Relaxed structures from a DFT study of C2H4 adsorbed on TiN(111), with a full layer of NH in the places of the next N

They can include metastable forms and reference structures, such as a clean host or a free molecule. Learned potentials proposed many of the starting structures, and made any amorphous part.

A slab (C2H16N48O12Ti48), relaxed in r2SCAN+rVV10 with the first 48 atoms held:
126
Lattice="10.3475 0 0 -5.1737 8.9612 0 0 0 31" pbc="T T F"
O 1.725 0 5
O 6.898 0 5
O -0.862 1.494 5
O 4.311 1.494 5
O 1.725 2.987 5
O 6.898 2.987 5
O -0.862 4.481 5
O 4.311 4.481 5
O -3.449 5.974 5
O 1.725 5.974 5
O -0.862 7.468 5
O 4.311 7.468 5
Ti 3.449 0 5.95
Ti 8.623 0 5.95
Ti 0.862 1.494 5.95
Ti 6.036 1.494 5.95
Ti -1.725 2.987 5.95
Ti 3.449 2.987 5.95
Ti 0.862 4.481 5.95
Ti 6.036 4.481 5.95
Ti -1.725 5.974 5.95
Ti 3.449 5.974 5.95
Ti -4.311 7.468 5.95
Ti 0.862 7.468 5.95
N 0 0 7.17
N 5.174 0 7.17
N 2.587 1.494 7.17
N 7.761 1.494 7.17
N 0 2.987 7.17
N 5.174 2.987 7.17
N -2.587 4.481 7.17
N 2.587 4.481 7.17
N 0 5.974 7.17
N 5.174 5.974 7.17
N -2.587 7.468 7.17
N 2.587 7.468 7.17
Ti 1.725 0 8.389
Ti 6.898 0 8.389
Ti -0.862 1.494 8.389
Ti 4.311 1.494 8.389
Ti 1.725 2.987 8.389
Ti 6.898 2.987 8.389
Ti -0.862 4.481 8.389
Ti 4.311 4.481 8.389
Ti -3.449 5.974 8.389
Ti 1.725 5.974 8.389
Ti -0.862 7.468 8.389
Ti 4.311 7.468 8.389
N 3.45 0 9.611
N 8.623 0 9.61
N 0.863 1.494 9.609
N 6.036 1.494 9.611
N -1.725 2.988 9.61
N 3.45 2.988 9.61
N 0.862 4.481 9.611
N 6.036 4.481 9.611
N -1.724 5.975 9.611
N 3.449 5.975 9.611
N -4.311 7.467 9.611
N 0.862 7.468 9.611
Ti -0.001 0.003 10.832
Ti 5.174 0.001 10.837
Ti 2.587 1.497 10.832
Ti 7.761 1.494 10.833
Ti 0.002 2.986 10.831
Ti 5.174 2.988 10.835
Ti -2.587 4.481 10.837
Ti 2.587 4.482 10.833
Ti 0.001 5.976 10.838
Ti 5.174 5.975 10.836
Ti -2.585 7.467 10.838
Ti 2.588 7.469 10.835
N 1.724 0.002 12.048
N -0.861 1.493 12.05
N 4.312 1.495 12.05
N 1.725 2.987 12.05
N -0.862 4.482 12.05
N 6.899 -0.001 12.052
N 6.898 2.988 12.051
N 4.313 4.481 12.052
N -3.448 5.973 12.055
N 1.725 5.975 12.052
N -0.861 7.467 12.057
N 4.311 7.469 12.05
Ti 3.454 0.008 13.28
Ti 8.624 0.002 13.284
Ti 0.866 1.494 13.284
Ti 6.043 1.501 13.28
Ti -1.718 2.989 13.276
Ti 3.454 2.99 13.284
Ti 0.864 4.48 13.277
Ti 6.04 4.487 13.292
Ti -1.725 5.982 13.299
Ti 3.446 5.975 13.282
Ti -4.314 7.471 13.278
Ti 0.861 7.471 13.293
N -2.59 7.475 14.349
N 0.002 -0.001 14.356
N 5.175 0.004 14.356
N 2.588 1.493 14.357
N 7.763 1.495 14.354
N 0 2.988 14.354
N 5.176 2.987 14.357
N -2.584 4.478 14.357
N 2.587 4.48 14.354
N 0.001 5.97 14.357
N 5.173 5.976 14.356
N 2.588 7.467 14.358
H 5.186 0.045 15.37
H 2.579 1.486 15.371
H 7.766 1.488 15.369
H -0.004 2.977 15.368
H 5.168 2.977 15.372
H -2.544 4.417 15.368
H 2.574 4.467 15.369
H 0.009 5.898 15.369
H 5.135 5.977 15.37
H 2.586 7.458 15.373
H -2.647 7.551 15.357
H 5.169 8.954 15.371
H -0.972 7.327 16.695
H -3.049 6.017 16.758
C -1.374 6.949 17.631
C -2.495 6.242 17.664
H -0.819 7.176 18.534
H -2.903 5.863 18.595

A slab (C2H16N48O12Ti48), relaxed in r2SCAN+rVV10 with the first 48 atoms held:
126
Lattice="10.3475 0 0 -5.1737 8.9612 0 0 0 31" pbc="T T F"
O 1.725 0 5
O 6.898 0 5
O -0.862 1.494 5
O 4.311 1.494 5
O 1.725 2.987 5
O 6.898 2.987 5
O -0.862 4.481 5
O 4.311 4.481 5
O -3.449 5.974 5
O 1.725 5.974 5
O -0.862 7.468 5
O 4.311 7.468 5
Ti 3.449 0 5.95
Ti 8.623 0 5.95
Ti 0.862 1.494 5.95
Ti 6.036 1.494 5.95
Ti -1.725 2.987 5.95
Ti 3.449 2.987 5.95
Ti 0.862 4.481 5.95
Ti 6.036 4.481 5.95
Ti -1.725 5.974 5.95
Ti 3.449 5.974 5.95
Ti -4.311 7.468 5.95
Ti 0.862 7.468 5.95
N 0 0 7.17
N 5.174 0 7.17
N 2.587 1.494 7.17
N 7.761 1.494 7.17
N 0 2.987 7.17
N 5.174 2.987 7.17
N -2.587 4.481 7.17
N 2.587 4.481 7.17
N 0 5.974 7.17
N 5.174 5.974 7.17
N -2.587 7.468 7.17
N 2.587 7.468 7.17
Ti 1.725 0 8.389
Ti 6.898 0 8.389
Ti -0.862 1.494 8.389
Ti 4.311 1.494 8.389
Ti 1.725 2.987 8.389
Ti 6.898 2.987 8.389
Ti -0.862 4.481 8.389
Ti 4.311 4.481 8.389
Ti -3.449 5.974 8.389
Ti 1.725 5.974 8.389
Ti -0.862 7.468 8.389
Ti 4.311 7.468 8.389
N 3.45 0 9.611
N 8.622 0 9.611
N 0.862 1.494 9.61
N 6.036 1.494 9.611
N -1.725 2.987 9.611
N 3.45 2.988 9.611
N 0.863 4.481 9.611
N 6.036 4.481 9.611
N -1.724 5.974 9.611
N 3.449 5.975 9.611
N -4.311 7.468 9.609
N 0.862 7.468 9.611
Ti 0.003 0.001 10.832
Ti 5.175 0.001 10.838
Ti 2.586 1.496 10.833
Ti 7.76 1.495 10.838
Ti 0.001 2.988 10.834
Ti 5.174 2.988 10.836
Ti -2.586 4.481 10.836
Ti 2.588 4.482 10.835
Ti 0 5.976 10.837
Ti 5.175 5.976 10.833
Ti -2.588 7.467 10.833
Ti 2.586 7.468 10.837
N 1.723 0.001 12.049
N -0.861 1.495 12.049
N 4.313 7.467 12.049
N 6.896 0 12.056
N 4.313 1.495 12.051
N 1.725 2.988 12.051
N 6.898 2.986 12.055
N -0.862 4.481 12.052
N 4.312 4.481 12.051
N -3.449 5.975 12.051
N 1.724 5.976 12.054
N -0.861 7.467 12.051
Ti 3.447 0.004 13.273
Ti 8.627 0.004 13.274
Ti 0.862 1.497 13.285
Ti 6.041 1.497 13.298
Ti -1.721 2.995 13.284
Ti 3.45 2.987 13.284
Ti 0.865 4.485 13.283
Ti 6.039 4.484 13.282
Ti -1.723 5.982 13.285
Ti 3.453 5.974 13.284
Ti -4.311 7.471 13.284
Ti 0.868 7.473 13.298
N 5.17 0.001 14.354
N 10.346 0.001 14.355
N 2.587 1.493 14.354
N 7.766 1.495 14.354
N 0 2.988 14.357
N 5.173 2.987 14.36
N -2.585 4.484 14.355
N 2.589 4.479 14.355
N 0 5.976 14.36
N 5.173 5.975 14.357
N -2.587 7.471 14.354
N 2.592 7.468 14.354
H 2.581 1.476 15.368
H 7.82 1.46 15.366
H -0.002 2.975 15.371
H 5.142 3.014 15.374
H 2.581 4.471 15.37
H 7.754 4.473 15.37
H -0.025 5.938 15.374
H 5.172 5.969 15.371
H -2.593 7.469 15.369
H 2.648 7.48 15.367
H -0.103 8.954 15.363
H 5.164 8.952 15.37
H 6.16 1.273 16.748
H 1.018 7.777 16.777
C 6.278 0.72 17.674
C 1.122 8.355 17.69
H 6.378 1.301 18.584
H 1.236 7.799 18.614

A slab (C2H16N48O12Ti48), relaxed in r2SCAN+rVV10 with the first 48 atoms held:
126
Lattice="10.3475 0 0 -5.1737 8.9612 0 0 0 31" pbc="T T F"
O 1.725 0 5
O 6.898 0 5
O -0.862 1.494 5
O 4.311 1.494 5
O 1.725 2.987 5
O 6.898 2.987 5
O -0.862 4.481 5
O 4.311 4.481 5
O -3.449 5.974 5
O 1.725 5.974 5
O -0.862 7.468 5
O 4.311 7.468 5
Ti 3.449 0 5.95
Ti 8.623 0 5.95
Ti 0.862 1.494 5.95
Ti 6.036 1.494 5.95
Ti -1.725 2.987 5.95
Ti 3.449 2.987 5.95
Ti 0.862 4.481 5.95
Ti 6.036 4.481 5.95
Ti -1.725 5.974 5.95
Ti 3.449 5.974 5.95
Ti -4.311 7.468 5.95
Ti 0.862 7.468 5.95
N 0 0 7.17
N 5.174 0 7.17
N 2.587 1.494 7.17
N 7.761 1.494 7.17
N 0 2.987 7.17
N 5.174 2.987 7.17
N -2.587 4.481 7.17
N 2.587 4.481 7.17
N 0 5.974 7.17
N 5.174 5.974 7.17
N -2.587 7.468 7.17
N 2.587 7.468 7.17
Ti 1.725 0 8.389
Ti 6.898 0 8.389
Ti -0.862 1.494 8.389
Ti 4.311 1.494 8.389
Ti 1.725 2.987 8.389
Ti 6.898 2.987 8.389
Ti -0.862 4.481 8.389
Ti 4.311 4.481 8.389
Ti -3.449 5.974 8.389
Ti 1.725 5.974 8.389
Ti -0.862 7.468 8.389
Ti 4.311 7.468 8.389
N 3.449 0 9.612
N 8.623 0 9.611
N 0.863 1.493 9.611
N 6.036 1.493 9.61
N -1.724 2.987 9.61
N 3.449 2.987 9.61
N 0.862 4.481 9.61
N 6.036 4.481 9.61
N -1.725 5.975 9.611
N 3.449 5.975 9.611
N -4.311 7.468 9.611
N 0.862 7.468 9.611
Ti 0.002 0 10.839
Ti 5.175 0.001 10.835
Ti 2.587 1.494 10.837
Ti 7.76 1.496 10.833
Ti 0 2.99 10.833
Ti 5.174 2.988 10.832
Ti -2.586 4.48 10.832
Ti 2.587 4.481 10.833
Ti 0 5.975 10.834
Ti 5.173 5.974 10.836
Ti -2.586 7.47 10.839
Ti 2.587 7.468 10.836
N -0.863 1.496 12.049
N 1.724 2.989 12.05
N 6.899 2.987 12.049
N 4.311 4.482 12.049
N 1.725 -0.001 12.058
N 6.897 0.001 12.051
N 4.312 1.493 12.052
N -0.862 4.481 12.05
N -3.45 5.976 12.05
N 1.724 5.974 12.052
N -0.863 7.469 12.053
N 4.312 7.467 12.055
Ti 3.446 0.003 13.296
Ti 8.619 0.004 13.279
Ti 0.866 1.499 13.283
Ti 6.037 1.497 13.284
Ti -1.72 2.988 13.284
Ti 3.457 2.996 13.275
Ti 0.867 4.484 13.284
Ti 6.043 4.482 13.275
Ti -1.723 5.973 13.28
Ti 3.451 5.981 13.288
Ti -4.313 7.475 13.3
Ti 0.859 7.47 13.284
N 5.174 0.001 14.359
N 10.342 0.006 14.351
N 2.588 1.499 14.355
N 7.762 1.494 14.356
N 0.001 2.987 14.358
N 5.174 2.99 14.354
N -2.587 4.481 14.354
N 2.589 4.481 14.356
N -0.001 5.974 14.355
N 5.175 5.972 14.356
N -2.587 7.463 14.359
N 2.585 7.47 14.355
H 10.282 0.069 15.36
H 7.756 1.486 15.37
H 2.612 1.571 15.366
H -0.007 2.979 15.372
H 5.176 2.982 15.368
H 2.582 4.471 15.371
H 7.756 4.468 15.368
H 5.195 5.888 15.366
H -0.011 5.961 15.369
H -2.583 7.397 15.371
H 2.565 7.468 15.37
H -0.001 8.952 15.374
H 1.761 0.049 16.633
H 5.05 7.458 16.838
C -3.785 8.704 17.606
C 5.543 7.863 17.717
H 1.885 0.153 18.478
H 5.162 7.551 18.682

A slab (C2H16N48O12Ti48), relaxed in r2SCAN+rVV10 with the first 48 atoms held:
126
Lattice="10.3475 0 0 -5.1737 8.9612 0 0 0 31" pbc="T T F"
O 1.725 0 5
O 6.898 0 5
O -0.862 1.494 5
O 4.311 1.494 5
O 1.725 2.987 5
O 6.898 2.987 5
O -0.862 4.481 5
O 4.311 4.481 5
O -3.449 5.974 5
O 1.725 5.974 5
O -0.862 7.468 5
O 4.311 7.468 5
Ti 3.449 0 5.95
Ti 8.623 0 5.95
Ti 0.862 1.494 5.95
Ti 6.036 1.494 5.95
Ti -1.725 2.987 5.95
Ti 3.449 2.987 5.95
Ti 0.862 4.481 5.95
Ti 6.036 4.481 5.95
Ti -1.725 5.974 5.95
Ti 3.449 5.974 5.95
Ti -4.311 7.468 5.95
Ti 0.862 7.468 5.95
N 0 0 7.17
N 5.174 0 7.17
N 2.587 1.494 7.17
N 7.761 1.494 7.17
N 0 2.987 7.17
N 5.174 2.987 7.17
N -2.587 4.481 7.17
N 2.587 4.481 7.17
N 0 5.974 7.17
N 5.174 5.974 7.17
N -2.587 7.468 7.17
N 2.587 7.468 7.17
Ti 1.725 0 8.389
Ti 6.898 0 8.389
Ti -0.862 1.494 8.389
Ti 4.311 1.494 8.389
Ti 1.725 2.987 8.389
Ti 6.898 2.987 8.389
Ti -0.862 4.481 8.389
Ti 4.311 4.481 8.389
Ti -3.449 5.974 8.389
Ti 1.725 5.974 8.389
Ti -0.862 7.468 8.389
Ti 4.311 7.468 8.389
N 3.449 0 9.611
N 8.623 0 9.611
N 0.862 1.493 9.611
N 6.037 1.494 9.61
N -1.724 2.988 9.611
N 3.449 2.988 9.61
N 0.862 4.481 9.611
N 6.037 4.481 9.611
N -1.724 5.974 9.611
N 3.45 5.974 9.61
N -4.311 7.468 9.611
N 0.862 7.468 9.611
Ti 0.001 0.001 10.836
Ti 5.176 0.002 10.833
Ti 2.587 1.496 10.833
Ti 7.761 1.494 10.834
Ti 0 2.988 10.836
Ti 5.173 2.986 10.832
Ti -2.585 4.483 10.838
Ti 2.588 4.481 10.833
Ti 0.001 5.976 10.836
Ti 5.175 5.976 10.837
Ti -2.586 7.468 10.837
Ti 2.588 7.468 10.834
N 4.313 1.495 12.049
N 6.899 2.986 12.049
N 4.31 4.48 12.049
N 1.725 5.974 12.05
N 1.723 0 12.051
N 6.899 0.001 12.051
N -0.862 1.494 12.052
N 1.725 2.987 12.051
N -0.863 4.482 12.055
N -3.447 5.976 12.055
N -0.862 7.467 12.051
N 4.313 7.468 12.054
Ti 3.454 0.007 13.273
Ti 8.625 0.003 13.283
Ti 0.868 1.496 13.285
Ti 6.039 1.5 13.285
Ti -1.72 2.989 13.285
Ti 3.452 2.992 13.284
Ti 0.864 4.483 13.281
Ti 6.038 4.483 13.276
Ti -1.723 5.976 13.299
Ti 3.447 5.979 13.283
Ti -4.31 7.468 13.296
Ti 0.863 7.476 13.282
N 0.002 0.001 14.36
N 5.173 0.002 14.354
N 2.589 1.494 14.354
N 7.762 1.495 14.357
N 0.002 2.986 14.355
N 5.175 2.99 14.356
N 2.587 4.483 14.357
N 7.759 4.477 14.354
N 0.002 5.977 14.359
N 5.171 5.972 14.354
N -2.584 7.472 14.354
N 2.585 7.468 14.355
H 10.334 0.013 15.374
H 2.59 1.48 15.369
H 7.752 1.485 15.371
H -0.004 2.979 15.369
H 5.171 2.982 15.37
H 7.703 4.433 15.366
H 2.583 4.467 15.371
H 5.146 5.904 15.366
H 0.06 5.973 15.371
H -2.546 7.541 15.365
H 2.582 7.462 15.369
H -0.012 8.956 15.368
H -1.781 5.938 16.679
H -4.006 6.965 16.842
C -2.269 6.077 17.638
C -3.471 6.631 17.726
H -1.731 5.745 18.519
H 6.384 6.774 18.68

A slab (C2H16N48O12Ti48), relaxed in rev-vdW-DF2 with the first 48 atoms held:
126
Lattice="10.362 0 0 -5.181 8.9737 0 0 0 31.0434" pbc="T T F"
O 1.727 0 5.007
O 6.908 0 5.007
O -0.863 1.496 5.007
O 4.317 1.496 5.007
O 1.727 2.991 5.007
O 6.908 2.991 5.007
O -0.863 4.487 5.007
O 4.317 4.487 5.007
O -3.454 5.982 5.007
O 1.727 5.982 5.007
O -0.863 7.479 5.007
O 4.317 7.479 5.007
Ti 3.454 0 5.958
Ti 8.635 0 5.958
Ti 0.863 1.496 5.958
Ti 6.045 1.496 5.958
Ti -1.727 2.991 5.958
Ti 3.454 2.991 5.958
Ti 0.863 4.487 5.958
Ti 6.045 4.487 5.958
Ti -1.727 5.982 5.958
Ti 3.454 5.982 5.958
Ti -4.317 7.479 5.958
Ti 0.863 7.479 5.958
N 0 0 7.18
N 5.181 0 7.18
N 2.591 1.496 7.18
N 7.772 1.496 7.18
N 0 2.991 7.18
N 5.181 2.991 7.18
N -2.591 4.487 7.18
N 2.591 4.487 7.18
N 0 5.982 7.18
N 5.181 5.982 7.18
N -2.591 7.479 7.18
N 2.591 7.479 7.18
Ti 1.727 0 8.401
Ti 6.908 0 8.401
Ti -0.863 1.496 8.401
Ti 4.317 1.496 8.401
Ti 1.727 2.991 8.401
Ti 6.908 2.991 8.401
Ti -0.863 4.487 8.401
Ti 4.317 4.487 8.401
Ti -3.454 5.982 8.401
Ti 1.727 5.982 8.401
Ti -0.863 7.479 8.401
Ti 4.317 7.479 8.401
N 3.454 0 9.624
N 8.635 0.001 9.623
N 0.864 1.496 9.623
N 6.044 1.496 9.624
N -1.727 2.992 9.624
N 3.455 2.992 9.623
N 0.863 4.487 9.623
N 6.045 4.488 9.624
N -1.727 5.983 9.625
N 3.454 5.983 9.623
N -4.317 7.478 9.624
N 0.863 7.479 9.624
Ti 0 0.003 10.849
Ti 2.591 1.498 10.849
Ti 7.772 1.496 10.85
Ti 0.001 2.992 10.848
Ti 2.591 4.488 10.848
Ti 2.591 7.48 10.849
Ti 5.182 0.002 10.852
Ti 5.181 2.992 10.851
Ti -2.591 4.489 10.854
Ti 0.002 5.984 10.851
Ti 5.182 5.984 10.852
Ti -2.59 7.478 10.855
N 1.726 0.001 12.066
N 6.908 0.001 12.068
N -0.863 1.495 12.066
N 4.318 1.497 12.067
N 1.728 2.991 12.066
N 6.907 2.992 12.068
N -0.864 4.488 12.067
N 4.318 4.486 12.067
N -3.454 5.982 12.074
N 1.726 5.983 12.065
N -0.863 7.478 12.07
N 4.317 7.48 12.066
Ti 3.458 0.007 13.295
Ti 8.636 0 13.299
Ti 0.866 1.495 13.299
Ti 6.049 1.502 13.299
Ti -1.722 2.991 13.293
Ti 3.456 2.995 13.299
Ti 0.864 4.485 13.293
Ti 6.048 4.493 13.31
Ti -1.726 5.988 13.312
Ti 3.448 5.984 13.29
Ti -4.318 7.48 13.3
Ti 0.863 7.482 13.301
N 5.182 0.002 14.381
N 2.591 1.495 14.382
N 7.773 1.496 14.381
N 0 2.992 14.38
N 5.182 2.993 14.385
N -2.587 4.484 14.382
N 2.589 4.488 14.38
N 0.001 5.981 14.382
N 5.176 5.984 14.38
N -2.59 7.483 14.379
N 2.59 7.476 14.382
N -5.18 8.972 14.384
H 5.179 0.006 15.405
H 2.586 1.489 15.406
H 7.774 1.492 15.405
H -0.004 2.982 15.404
H 5.175 2.979 15.409
H -2.552 4.435 15.403
H 2.58 4.477 15.403
H 0.036 5.936 15.404
H 5.088 5.992 15.399
H -2.614 7.538 15.4
H 2.586 7.47 15.406
H 5.176 8.969 15.408
H 6.752 5.883 16.717
H -1.289 6.652 17.055
C -3.177 5.959 17.718
C -1.924 6.373 17.9
H 6.545 5.679 18.557
H -1.482 6.453 18.895

A slab (C2H16N48O12Ti48), relaxed in vdW-DF2 with the first 48 atoms held:
126
Lattice="10.6041 0 0 -5.3021 9.1834 0 0 0 31.7688" pbc="T T F"
O 1.768 0 5.124
O 7.069 0 5.124
O -0.883 1.531 5.124
O 4.418 1.531 5.124
O 1.768 3.061 5.124
O 7.069 3.061 5.124
O -0.883 4.592 5.124
O 4.418 4.592 5.124
O -3.535 6.122 5.124
O 1.768 6.122 5.124
O -0.883 7.653 5.124
O 4.418 7.653 5.124
Ti 3.534 0 6.098
Ti 8.837 0 6.098
Ti 0.883 1.531 6.098
Ti 6.186 1.531 6.098
Ti -1.768 3.061 6.098
Ti 3.534 3.061 6.098
Ti 0.883 4.592 6.098
Ti 6.186 4.592 6.098
Ti -1.768 6.122 6.098
Ti 3.534 6.122 6.098
Ti -4.418 7.653 6.098
Ti 0.883 7.653 6.098
N 0 0 7.348
N 5.302 0 7.348
N 2.651 1.531 7.348
N 7.953 1.531 7.348
N 0 3.061 7.348
N 5.302 3.061 7.348
N -2.651 4.592 7.348
N 2.651 4.592 7.348
N 0 6.122 7.348
N 5.302 6.122 7.348
N -2.651 7.653 7.348
N 2.651 7.653 7.348
Ti 1.768 0 8.597
Ti 7.069 0 8.597
Ti -0.883 1.531 8.597
Ti 4.418 1.531 8.597
Ti 1.768 3.061 8.597
Ti 7.069 3.061 8.597
Ti -0.883 4.592 8.597
Ti 4.418 4.592 8.597
Ti -3.535 6.122 8.597
Ti 1.768 6.122 8.597
Ti -0.883 7.653 8.597
Ti 4.418 7.653 8.597
N 3.535 0 9.848
N 8.837 0 9.848
N 0.884 1.531 9.847
N 6.186 1.531 9.847
N -1.767 3.062 9.847
N 3.535 3.062 9.847
N 0.884 4.592 9.847
N 6.186 4.592 9.848
N -1.767 6.123 9.848
N 3.535 6.123 9.847
N -4.418 7.653 9.847
N 0.884 7.653 9.848
Ti 0.001 0.002 11.102
Ti 5.304 0.001 11.105
Ti 2.651 1.534 11.101
Ti 7.953 1.532 11.103
Ti 0 3.061 11.101
Ti 5.302 3.062 11.102
Ti -2.65 4.593 11.104
Ti 2.653 4.593 11.101
Ti 0 6.125 11.105
Ti 5.302 6.125 11.103
Ti -2.65 7.653 11.104
Ti 2.652 7.654 11.104
N 1.766 0.001 12.344
N 7.069 0 12.348
N -0.883 1.531 12.346
N 4.418 1.532 12.344
N 1.768 3.06 12.344
N 7.069 3.061 12.346
N -0.885 4.592 12.345
N 4.418 4.592 12.346
N -3.534 6.122 12.348
N 1.768 6.123 12.345
N -0.883 7.652 12.349
N 4.418 7.653 12.346
Ti 3.536 0.004 13.607
Ti 8.838 0.003 13.613
Ti 0.886 1.532 13.615
Ti 6.19 1.536 13.614
Ti -1.762 3.065 13.615
Ti 3.537 3.063 13.616
Ti 0.887 4.592 13.604
Ti 6.188 4.596 13.613
Ti -1.766 6.128 13.623
Ti 3.534 6.123 13.615
Ti -4.42 7.655 13.614
Ti 0.883 7.658 13.623
N 0 0 14.695
N 5.301 0.003 14.693
N 2.652 1.53 14.694
N 7.954 1.532 14.694
N 0.001 3.062 14.693
N 5.303 3.061 14.695
N -2.65 4.592 14.698
N 2.65 4.591 14.693
N 0.002 6.119 14.691
N 5.301 6.123 14.695
N -2.653 7.656 14.693
N 2.65 7.652 14.698
H 5.271 0.028 15.711
H 2.651 1.522 15.714
H 7.953 1.528 15.714
H 0.005 3.061 15.713
H 5.298 3.058 15.715
H 2.641 4.584 15.713
H 7.943 4.567 15.717
H 0.031 6.061 15.707
H 5.297 6.117 15.714
H 2.667 7.646 15.717
H -2.666 7.689 15.711
H 5.3 9.181 15.715
H -1.639 6.407 17.284
H 0.483 7.681 17.302
C -1.197 6.767 18.206
C -0.054 7.453 18.216
H -1.732 6.538 19.12
H 0.389 7.81 19.138
